Relaxed structures: Hg0.0625Zn0.1875Mg0.75S/Zn0.4375Cd0.5625S0.875Se0.125 on GaAs(001)

Each layer is strained to the substrate's lattice, and an alloy is one quasirandom cell.

Bulk Hg0.0625Zn0.1875Mg0.75S, strained in its (001) plane (1 Hg, 12 Mg, 16 S and 3 Zn atoms), relaxed in r2SCAN+rVV10:
32
Lattice="7.9917 0 0 0 7.9917 0 0 0 11.1195" pbc="T T T"
Mg 4.053 0.005 0.69
Hg 7.953 0.023 0.712
Mg 4.008 3.989 0.705
Mg 7.942 3.989 0.748
S 2.093 0.003 2.124
S 1.991 3.987 2.081
S 5.969 3.991 2.194
S 5.929 7.988 2.258
Mg 2 1.999 3.483
Zn 5.976 2.013 3.509
Mg 1.999 5.99 3.482
Zn 5.975 5.97 3.506
S 4.046 2.002 4.84
S 7.932 1.988 4.813
S 4.051 5.989 4.85
S 7.925 5.997 4.825
Mg 4.048 0.005 6.248
Mg 7.937 0.003 6.247
Mg 4.049 3.991 6.248
Mg 7.965 3.987 6.215
S 2.007 3.996 7.581
S 1.997 7.985 7.591
S 5.993 0.059 7.715
S 6.007 3.951 7.681
Mg 2 1.998 8.986
Zn 5.974 2.02 9.022
Mg 2.024 5.99 8.999
Mg 5.997 5.991 9.039
S 7.929 2.084 10.326
S 4.048 2.001 10.38
S 0.018 5.911 10.382
S 4.008 5.99 10.432

Bulk Zn0.4375Cd0.5625S0.875Se0.125, strained in its (001) plane (9 Cd, 14 S, 2 Se and 7 Zn atoms), relaxed in r2SCAN+rVV10:
32
Lattice="7.9917 0 0 0 7.9917 0 0 0 11.4101" pbc="T T T"
Zn 0.125 0.022 0.628
Zn 3.856 0.028 0.606
Zn 0.074 3.972 0.675
Cd 3.939 3.98 0.659
Se 5.98 0.016 1.84
S 2 0.127 2.025
S 6.116 3.97 1.958
S 1.884 3.864 2.14
Cd 2.007 6.025 3.429
Zn 1.967 1.963 3.506
Cd 5.994 5.977 3.479
Cd 6.043 1.998 3.558
S 3.866 2.001 4.865
S 0.145 1.87 4.999
S 3.98 5.983 4.978
Se 0.028 6.093 5.115
Cd 3.918 0.027 6.463
Zn 0.07 0.083 6.517
Cd 0.061 3.896 6.515
Cd 3.899 3.961 6.469
S 6.099 0.034 7.761
S 5.964 3.995 7.91
S 1.881 0.012 8.003
S 1.996 3.992 8.137
Zn 1.962 1.97 9.331
Zn 1.958 6.026 9.336
Cd 6.032 1.961 9.374
Cd 6.047 6.06 9.359
S 3.867 1.89 10.648
S 3.867 6.111 10.68
S 0.131 2.007 10.778
S 0.143 5.986 10.818

A superlattice of the two layers (13 Cd, 2 Hg, 17 Mg, 44 S, 4 Se and 16 Zn atoms), relaxed in r2SCAN:
96
Lattice="7.9917 0 0 0 7.9917 0 0 0 33.8003" pbc="T T T"
Mg 4.001 0.027 0.689
Mg 3.985 3.967 0.718
Hg 7.958 0.104 0.815
Mg 0.004 3.887 0.825
S 2.105 0.006 2.203
S 2.021 3.977 2.159
S 5.965 3.961 2.196
S 5.886 0.023 2.271
Mg 1.997 5.98 3.536
Zn 5.971 5.97 3.502
Mg 2.012 2 3.556
Zn 5.964 2.016 3.551
S 7.925 1.996 4.849
S 7.909 5.992 4.85
S 4.048 2.003 4.896
S 4.057 5.988 4.876
Mg 4.03 0.003 6.276
Mg 7.945 0.007 6.263
Mg 4.024 3.993 6.272
Mg 7.945 3.986 6.261
S 1.994 3.997 7.615
S 1.991 7.985 7.63
S 5.99 0.057 7.726
S 5.981 3.955 7.703
Mg 2.015 2.002 9.03
Zn 5.968 2.019 9.034
Mg 2.019 5.984 9.038
Mg 5.977 5.993 9.052
S 7.924 2.088 10.332
S 4.059 2.002 10.419
S 7.99 5.894 10.383
S 4.005 5.988 10.467
Mg 4.054 0.006 11.845
Hg 7.942 0.014 11.808
Mg 4.039 3.986 11.867
Mg 7.939 3.982 11.875
S 1.991 3.985 13.192
S 2.065 7.986 13.237
S 5.992 3.999 13.366
S 5.954 7.97 13.393
Mg 1.97 1.999 14.578
Zn 6.012 1.987 14.641
Mg 1.975 5.977 14.588
Zn 6.012 5.984 14.698
S 4.026 1.915 15.871
S 4.009 6.067 15.938
S 7.946 2.011 15.964
S 7.971 5.968 16.019
Zn 0.036 0.021 17.237
Zn 3.926 0.029 17.222
Zn 7.973 3.962 17.308
Cd 3.998 3.96 17.355
Se 5.973 0.013 18.556
S 1.987 0.127 18.568
S 1.856 3.857 18.717
S 6.119 3.963 18.703
Cd 2.002 6.033 20.009
Zn 1.958 1.953 20.098
Cd 5.997 5.983 20.188
Cd 6.039 1.982 20.269
S 3.831 1.999 21.511
S 0.172 1.869 21.648
S 3.941 5.982 21.62
Se 0.07 6.095 21.763
Cd 3.907 0.024 23.111
Cd 3.891 3.963 23.119
Zn 0.081 0.083 23.162
Cd 0.074 3.897 23.164
S 6.104 0.037 24.398
S 5.97 3.996 24.556
S 1.879 0.015 24.663
S 1.998 3.995 24.804
Zn 1.964 1.969 25.994
Cd 6.053 1.96 26.026
Zn 1.961 6.034 26
Cd 6.068 6.066 26.007
S 3.877 1.874 27.295
S 3.879 6.135 27.321
S 0.143 2.005 27.457
S 0.154 5.997 27.492
Zn 0.143 0.026 28.733
Zn 3.858 0.031 28.69
Cd 3.937 3.988 28.669
Zn 0.092 3.978 28.764
Se 5.982 0.025 29.928
S 6.097 3.983 29.981
S 2.021 0.123 30.15
S 1.932 3.881 30.209
Cd 5.947 5.964 31.528
Zn 2.02 1.993 31.606
Cd 6.006 2.038 31.601
Cd 2.061 6.015 31.569
S 3.903 2.006 33.036
S 0.124 2.074 33.001
Se 7.981 5.922 33.14
S 4.024 5.986 33.163
